Relaxed crystal structures

Sc15In16TiS48 (P1), relaxed in HSE06+D3:
{"group": "P1", "cell": {"a": 12.565, "b": 12.573, "c": 13.071, "alpha": 70.13, "beta": 109.8, "gamma": 85.01}, "sites": [["Ti", "1a", 0.4566, 0.2063, 0.1252], ["Sc", "1a", 0.4808, 0.8571, 0.0623], ["Sc", "1a", 0.0817, 0.581, 0.2495], ["Sc", "1a", 0.1076, 0.2317, 0.1862], ["Sc", "1a", 0.7049, 0.9568, 0.3732], ["Sc", "1a", 0.7315, 0.6064, 0.3123], ["Sc", "1a", 0.3315, 0.3315, 0.4998], ["Sc", "1a", 0.3574, 0.982, 0.4361], ["Sc", "1a", 0.9562, 0.7063, 0.6247], ["Sc", "1a", 0.9813, 0.3563, 0.5621], ["Sc", "1a", 0.581, 0.0813, 0.7491], ["Sc", "1a", 0.606, 0.7311, 0.6875], ["Sc", "1a", 0.207, 0.4544, 0.8754], ["Sc", "1a", 0.2317, 0.1066, 0.8129], ["Sc", "1a", 0.8311, 0.8316, 0.9997], ["Sc", "1a", 0.8561, 0.4813, 0.9373], ["In", "1a", 0.3514, 0.8663, 0.7729], ["In", "1a", 0.6929, 0.0853, 0.085], ["In", "1a", 0.9762, 0.2413, 0.898], ["In", "1a", 0.3226, 0.4599, 0.2107], ["In", "1a", 0.6018, 0.617, 0.0231], ["In", "1a", 0.9459, 0.836, 0.335], ["In", "1a", 0.2276, 0.9923, 0.1471], ["In", "1a", 0.5707, 0.2115, 0.4591], ["In", "1a", 0.852, 0.3667, 0.2725], ["In", "1a", 0.196, 0.5858, 0.5854], ["In", "1a", 0.4764, 0.7414, 0.3981], ["In", "1a", 0.8206, 0.9604, 0.71], ["In", "1a", 0.1025, 0.1169, 0.5224], ["In", "1a", 0.4445, 0.3335, 0.8366], ["In", "1a", 0.7265, 0.4915, 0.648], ["In", "1a", 0.0706, 0.7106, 0.96], ["S", "1a", 0.5946, 0.2839, 0.033], ["S", "1a", 0.4022, 0.7137, 0.9678], ["S", "1a", 0.4433, 0.0104, 0.851], ["S", "1a", 0.5474, 0.9973, 0.1631], ["S", "1a", 0.2685, 0.9386, 0.0039], ["S", "1a", 0.747, 0.0437, 0.9421], ["S", "1a", 0.2243, 0.6593, 0.1543], ["S", "1a", 0.0279, 0.0887, 0.0928], ["S", "1a", 0.0679, 0.386, 0.9756], ["S", "1a", 0.1777, 0.3689, 0.2887], ["S", "1a", 0.8952, 0.3141, 0.1297], ["S", "1a", 0.3743, 0.4116, 0.0697], ["S", "1a", 0.8474, 0.0353, 0.2787], ["S", "1a", 0.6525, 0.4638, 0.2176], ["S", "1a", 0.693, 0.7614, 0.1013], ["S", "1a", 0.8017, 0.7444, 0.4134], ["S", "1a", 0.5196, 0.69, 0.2547], ["S", "1a", 0.9982, 0.7929, 0.192], ["S", "1a", 0.4743, 0.4107, 0.4056], ["S", "1a", 0.2772, 0.8396, 0.3419], ["S", "1a", 0.321, 0.1359, 0.2231], ["S", "1a", 0.4268, 0.1197, 0.5381], ["S", "1a", 0.1455, 0.0654, 0.3788], ["S", "1a", 0.6171, 0.1685, 0.3128], ["S", "1a", 0.0986, 0.7854, 0.5296], ["S", "1a", 0.9025, 0.2136, 0.467], ["S", "1a", 0.9435, 0.5106, 0.351], ["S", "1a", 0.052, 0.494, 0.6637], ["S", "1a", 0.7695, 0.4397, 0.5048], ["S", "1a", 0.2479, 0.5433, 0.4419], ["S", "1a", 0.7235, 0.1601, 0.654], ["S", "1a", 0.527, 0.5887, 0.5927], ["S", "1a", 0.5688, 0.8851, 0.4766], ["S", "1a", 0.6767, 0.869, 0.7889], ["S", "1a", 0.3942, 0.8155, 0.6289], ["S", "1a", 0.8719, 0.9183, 0.5661], ["S", "1a", 0.3488, 0.5339, 0.7803], ["S", "1a", 0.1522, 0.9645, 0.7171], ["S", "1a", 0.1936, 0.2609, 0.6016], ["S", "1a", 0.3033, 0.2415, 0.9188], ["S", "1a", 0.0196, 0.1898, 0.7547], ["S", "1a", 0.4979, 0.2929, 0.6929], ["S", "1a", 0.9735, 0.9102, 0.9045], ["S", "1a", 0.7768, 0.3387, 0.8427], ["S", "1a", 0.8182, 0.6356, 0.7262], ["S", "1a", 0.9265, 0.6194, 0.0387], ["S", "1a", 0.6441, 0.5642, 0.8801], ["S", "1a", 0.1233, 0.6669, 0.8175]]}

Sc15In16HfS48 (P1), relaxed in HSE06+D3:
{"group": "P1", "cell": {"a": 12.58, "b": 12.6, "c": 13.137, "alpha": 69.82, "beta": 110.03, "gamma": 85.13}, "sites": [["Hf", "1a", 0.457, 0.2067, 0.1237], ["Sc", "1a", 0.4806, 0.8549, 0.0608], ["Sc", "1a", 0.0813, 0.5816, 0.2493], ["Sc", "1a", 0.1061, 0.2334, 0.1863], ["Sc", "1a", 0.7051, 0.9556, 0.3725], ["Sc", "1a", 0.7316, 0.6064, 0.3123], ["Sc", "1a", 0.3309, 0.3311, 0.4995], ["Sc", "1a", 0.3581, 0.9809, 0.4383], ["Sc", "1a", 0.9568, 0.7061, 0.6244], ["Sc", "1a", 0.9817, 0.3563, 0.5622], ["Sc", "1a", 0.581, 0.0795, 0.7485], ["Sc", "1a", 0.6071, 0.7308, 0.6871], ["Sc", "1a", 0.207, 0.4539, 0.874], ["Sc", "1a", 0.231, 0.1045, 0.8109], ["Sc", "1a", 0.8318, 0.8309, 0.9991], ["Sc", "1a", 0.8569, 0.4818, 0.9368], ["In", "1a", 0.3508, 0.8655, 0.7727], ["In", "1a", 0.6988, 0.0846, 0.0849], ["In", "1a", 0.9758, 0.2412, 0.8979], ["In", "1a", 0.3239, 0.4655, 0.2127], ["In", "1a", 0.6027, 0.6173, 0.0227], ["In", "1a", 0.9457, 0.8352, 0.3357], ["In", "1a", 0.2235, 0.9884, 0.1473], ["In", "1a", 0.5734, 0.2157, 0.462], ["In", "1a", 0.852, 0.3674, 0.273], ["In", "1a", 0.1951, 0.5863, 0.5851], ["In", "1a", 0.4759, 0.741, 0.3981], ["In", "1a", 0.8213, 0.9603, 0.7098], ["In", "1a", 0.1009, 0.1164, 0.5222], ["In", "1a", 0.4462, 0.3378, 0.8326], ["In", "1a", 0.7266, 0.4917, 0.6478], ["In", "1a", 0.0709, 0.7109, 0.9596], ["S", "1a", 0.5986, 0.2846, 0.0301], ["S", "1a", 0.4021, 0.7121, 0.9676], ["S", "1a", 0.443, 0.0091, 0.8502], ["S", "1a", 0.5502, 0.9967, 0.1598], ["S", "1a", 0.27, 0.9403, 0.005], ["S", "1a", 0.7472, 0.0428, 0.941], ["S", "1a", 0.2225, 0.6637, 0.1543], ["S", "1a", 0.0264, 0.0897, 0.0935], ["S", "1a", 0.0682, 0.3848, 0.9753], ["S", "1a", 0.179, 0.3705, 0.2875], ["S", "1a", 0.8951, 0.3158, 0.1306], ["S", "1a", 0.3713, 0.4141, 0.0709], ["S", "1a", 0.8486, 0.0351, 0.28], ["S", "1a", 0.652, 0.4641, 0.2173], ["S", "1a", 0.6931, 0.761, 0.1006], ["S", "1a", 0.8016, 0.7441, 0.4131], ["S", "1a", 0.5201, 0.6912, 0.2554], ["S", "1a", 0.9967, 0.7928, 0.1927], ["S", "1a", 0.4748, 0.4136, 0.4081], ["S", "1a", 0.2769, 0.8389, 0.3439], ["S", "1a", 0.3187, 0.1342, 0.2228], ["S", "1a", 0.4282, 0.1209, 0.5363], ["S", "1a", 0.1467, 0.067, 0.3799], ["S", "1a", 0.6182, 0.1676, 0.3173], ["S", "1a", 0.0989, 0.7858, 0.5297], ["S", "1a", 0.9016, 0.2139, 0.4673], ["S", "1a", 0.9432, 0.5106, 0.3507], ["S", "1a", 0.0521, 0.4937, 0.6633], ["S", "1a", 0.7701, 0.4402, 0.5056], ["S", "1a", 0.2466, 0.5423, 0.4433], ["S", "1a", 0.7257, 0.1594, 0.6575], ["S", "1a", 0.5271, 0.5885, 0.5932], ["S", "1a", 0.5679, 0.8848, 0.4752], ["S", "1a", 0.6774, 0.8684, 0.7883], ["S", "1a", 0.3954, 0.8155, 0.6303], ["S", "1a", 0.8705, 0.9175, 0.5664], ["S", "1a", 0.3487, 0.5353, 0.7799], ["S", "1a", 0.1512, 0.9629, 0.7169], ["S", "1a", 0.1931, 0.2596, 0.6008], ["S", "1a", 0.3052, 0.2417, 0.9146], ["S", "1a", 0.0209, 0.1906, 0.756], ["S", "1a", 0.4979, 0.2911, 0.6928], ["S", "1a", 0.9739, 0.9102, 0.9046], ["S", "1a", 0.7768, 0.3391, 0.8429], ["S", "1a", 0.8183, 0.6351, 0.7256], ["S", "1a", 0.9272, 0.6191, 0.0384], ["S", "1a", 0.6451, 0.5648, 0.8806], ["S", "1a", 0.1226, 0.6654, 0.8187]]}

LuSc15In16S48 (P1), relaxed in HSE06+D3:
{"group": "P1", "cell": {"a": 12.619, "b": 12.61, "c": 13.125, "alpha": 70.07, "beta": 110, "gamma": 84.98}, "sites": [["Lu", "1a", 0.4566, 0.2065, 0.1247], ["Sc", "1a", 0.4823, 0.8558, 0.0622], ["Sc", "1a", 0.0805, 0.5809, 0.2498], ["Sc", "1a", 0.1053, 0.2312, 0.1879], ["Sc", "1a", 0.7083, 0.9543, 0.3771], ["Sc", "1a", 0.7315, 0.6063, 0.312], ["Sc", "1a", 0.3305, 0.3304, 0.4994], ["Sc", "1a", 0.3558, 0.9805, 0.4384], ["Sc", "1a", 0.956, 0.7058, 0.6247], ["Sc", "1a", 0.9817, 0.3566, 0.5621], ["Sc", "1a", 0.581, 0.0806, 0.7501], ["Sc", "1a", 0.6071, 0.7317, 0.6868], ["Sc", "1a", 0.2043, 0.4583, 0.8729], ["Sc", "1a", 0.2313, 0.1066, 0.8115], ["Sc", "1a", 0.831, 0.8303, 0.9995], ["Sc", "1a", 0.857, 0.4815, 0.9368], ["In", "1a", 0.3518, 0.8671, 0.7728], ["In", "1a", 0.6988, 0.0859, 0.0857], ["In", "1a", 0.9768, 0.2418, 0.8975], ["In", "1a", 0.32, 0.4629, 0.2105], ["In", "1a", 0.6013, 0.6162, 0.0225], ["In", "1a", 0.946, 0.8359, 0.3356], ["In", "1a", 0.2238, 0.9895, 0.1487], ["In", "1a", 0.5716, 0.211, 0.4623], ["In", "1a", 0.8512, 0.3665, 0.2731], ["In", "1a", 0.1958, 0.5865, 0.5849], ["In", "1a", 0.4766, 0.7416, 0.3976], ["In", "1a", 0.8213, 0.9617, 0.7108], ["In", "1a", 0.1008, 0.1162, 0.5232], ["In", "1a", 0.4464, 0.3383, 0.8329], ["In", "1a", 0.7266, 0.4917, 0.6475], ["In", "1a", 0.0713, 0.7113, 0.9607], ["S", "1a", 0.603, 0.2868, 0.0254], ["S", "1a", 0.4026, 0.7145, 0.9671], ["S", "1a", 0.4431, 0.0105, 0.8509], ["S", "1a", 0.5583, 0.99, 0.1651], ["S", "1a", 0.2719, 0.9424, 0.0062], ["S", "1a", 0.7475, 0.0412, 0.9426], ["S", "1a", 0.2225, 0.6617, 0.1557], ["S", "1a", 0.0257, 0.0894, 0.0919], ["S", "1a", 0.0685, 0.3846, 0.9761], ["S", "1a", 0.177, 0.3699, 0.2876], ["S", "1a", 0.8948, 0.3163, 0.13], ["S", "1a", 0.3687, 0.4255, 0.0641], ["S", "1a", 0.8497, 0.035, 0.2811], ["S", "1a", 0.6521, 0.464, 0.2172], ["S", "1a", 0.6934, 0.7592, 0.1006], ["S", "1a", 0.803, 0.7437, 0.4137], ["S", "1a", 0.5203, 0.6902, 0.2551], ["S", "1a", 0.9963, 0.792, 0.1928], ["S", "1a", 0.473, 0.4101, 0.4051], ["S", "1a", 0.2774, 0.8376, 0.3438], ["S", "1a", 0.3148, 0.1334, 0.228], ["S", "1a", 0.4276, 0.119, 0.5385], ["S", "1a", 0.1447, 0.0652, 0.381], ["S", "1a", 0.629, 0.165, 0.3247], ["S", "1a", 0.0984, 0.7852, 0.5302], ["S", "1a", 0.9023, 0.2143, 0.4679], ["S", "1a", 0.9427, 0.5101, 0.3506], ["S", "1a", 0.0518, 0.4953, 0.6623], ["S", "1a", 0.7704, 0.4405, 0.505], ["S", "1a", 0.2465, 0.5415, 0.4429], ["S", "1a", 0.7239, 0.1602, 0.6569], ["S", "1a", 0.5278, 0.5892, 0.5923], ["S", "1a", 0.5674, 0.8854, 0.475], ["S", "1a", 0.6776, 0.8697, 0.7877], ["S", "1a", 0.3959, 0.8149, 0.6311], ["S", "1a", 0.8733, 0.9166, 0.5693], ["S", "1a", 0.3482, 0.5365, 0.7793], ["S", "1a", 0.1527, 0.9637, 0.7179], ["S", "1a", 0.1926, 0.26, 0.6], ["S", "1a", 0.2996, 0.2487, 0.9063], ["S", "1a", 0.0203, 0.1905, 0.755], ["S", "1a", 0.4969, 0.2922, 0.6914], ["S", "1a", 0.9737, 0.9101, 0.9057], ["S", "1a", 0.7779, 0.3393, 0.8421], ["S", "1a", 0.8182, 0.6351, 0.7255], ["S", "1a", 0.9279, 0.6193, 0.038], ["S", "1a", 0.646, 0.5662, 0.8798], ["S", "1a", 0.1213, 0.6687, 0.817]]}

Sc15In16VS48 (P1), relaxed in LDA:
{"group": "P1", "cell": {"a": 12.543, "b": 12.545, "c": 13.014, "alpha": 69.94, "beta": 110.04, "gamma": 84.45}, "sites": [["V", "1a", 0.4551, 0.2059, 0.126], ["Sc", "1a", 0.4815, 0.8583, 0.0623], ["Sc", "1a", 0.0815, 0.5808, 0.2492], ["Sc", "1a", 0.1092, 0.2315, 0.1858], ["Sc", "1a", 0.702, 0.9577, 0.3695], ["Sc", "1a", 0.7317, 0.6063, 0.3118], ["Sc", "1a", 0.3314, 0.3311, 0.4994], ["Sc", "1a", 0.3578, 0.9827, 0.4343], ["Sc", "1a", 0.956, 0.7058, 0.6244], ["Sc", "1a", 0.9817, 0.3563, 0.5617], ["Sc", "1a", 0.5811, 0.0805, 0.7482], ["Sc", "1a", 0.606, 0.731, 0.6868], ["Sc", "1a", 0.2089, 0.4509, 0.8765], ["Sc", "1a", 0.2328, 0.1069, 0.8135], ["Sc", "1a", 0.8312, 0.8309, 0.999], ["Sc", "1a", 0.8565, 0.481, 0.9372], ["In", "1a", 0.3523, 0.8675, 0.7729], ["In", "1a", 0.6909, 0.0837, 0.0836], ["In", "1a", 0.9768, 0.2418, 0.8988], ["In", "1a", 0.3183, 0.4562, 0.2102], ["In", "1a", 0.6019, 0.6186, 0.0231], ["In", "1a", 0.9445, 0.8354, 0.3354], ["In", "1a", 0.2296, 0.995, 0.1476], ["In", "1a", 0.5666, 0.2082, 0.4582], ["In", "1a", 0.8529, 0.3681, 0.2722], ["In", "1a", 0.1947, 0.5851, 0.586], ["In", "1a", 0.4762, 0.7425, 0.398], ["In", "1a", 0.8191, 0.959, 0.7099], ["In", "1a", 0.1039, 0.1182, 0.5229], ["In", "1a", 0.4433, 0.331, 0.8365], ["In", "1a", 0.7269, 0.4925, 0.6482], ["In", "1a", 0.0692, 0.7093, 0.9601], ["S", "1a", 0.5894, 0.2806, 0.0367], ["S", "1a", 0.401, 0.7144, 0.9695], ["S", "1a", 0.4441, 0.0107, 0.8504], ["S", "1a", 0.5416, 1.0027, 0.1589], ["S", "1a", 0.2692, 0.9389, 0.0043], ["S", "1a", 0.7478, 0.0428, 0.941], ["S", "1a", 0.2246, 0.6586, 0.1556], ["S", "1a", 0.0274, 0.0882, 0.0948], ["S", "1a", 0.0688, 0.3862, 0.9748], ["S", "1a", 0.1749, 0.3677, 0.2896], ["S", "1a", 0.8962, 0.3139, 0.1296], ["S", "1a", 0.3785, 0.4037, 0.0739], ["S", "1a", 0.8457, 0.0364, 0.2791], ["S", "1a", 0.6513, 0.4634, 0.2186], ["S", "1a", 0.6934, 0.7622, 0.1007], ["S", "1a", 0.8004, 0.7447, 0.412], ["S", "1a", 0.5203, 0.6907, 0.2545], ["S", "1a", 0.9976, 0.7924, 0.192], ["S", "1a", 0.4729, 0.4102, 0.4054], ["S", "1a", 0.2755, 0.84, 0.3427], ["S", "1a", 0.3234, 0.1381, 0.2217], ["S", "1a", 0.4245, 0.1182, 0.5385], ["S", "1a", 0.1461, 0.0654, 0.3785], ["S", "1a", 0.6104, 0.1718, 0.3056], ["S", "1a", 0.0983, 0.7864, 0.5315], ["S", "1a", 0.9019, 0.2136, 0.468], ["S", "1a", 0.9437, 0.5112, 0.3504], ["S", "1a", 0.0524, 0.4926, 0.6642], ["S", "1a", 0.7701, 0.4399, 0.5047], ["S", "1a", 0.2477, 0.543, 0.4421], ["S", "1a", 0.7223, 0.1608, 0.6529], ["S", "1a", 0.5257, 0.5885, 0.5939], ["S", "1a", 0.5693, 0.8856, 0.4754], ["S", "1a", 0.6762, 0.8679, 0.7882], ["S", "1a", 0.3946, 0.816, 0.6282], ["S", "1a", 0.8691, 0.9181, 0.564], ["S", "1a", 0.349, 0.5332, 0.7826], ["S", "1a", 0.1515, 0.9648, 0.7189], ["S", "1a", 0.1945, 0.2614, 0.602], ["S", "1a", 0.3077, 0.2364, 0.9253], ["S", "1a", 0.0206, 0.1903, 0.7551], ["S", "1a", 0.4984, 0.2922, 0.6921], ["S", "1a", 0.9735, 0.9108, 0.9052], ["S", "1a", 0.7757, 0.3385, 0.8441], ["S", "1a", 0.8186, 0.6357, 0.7255], ["S", "1a", 0.926, 0.6185, 0.0383], ["S", "1a", 0.6446, 0.5644, 0.8801], ["S", "1a", 0.1236, 0.6636, 0.8188]]}
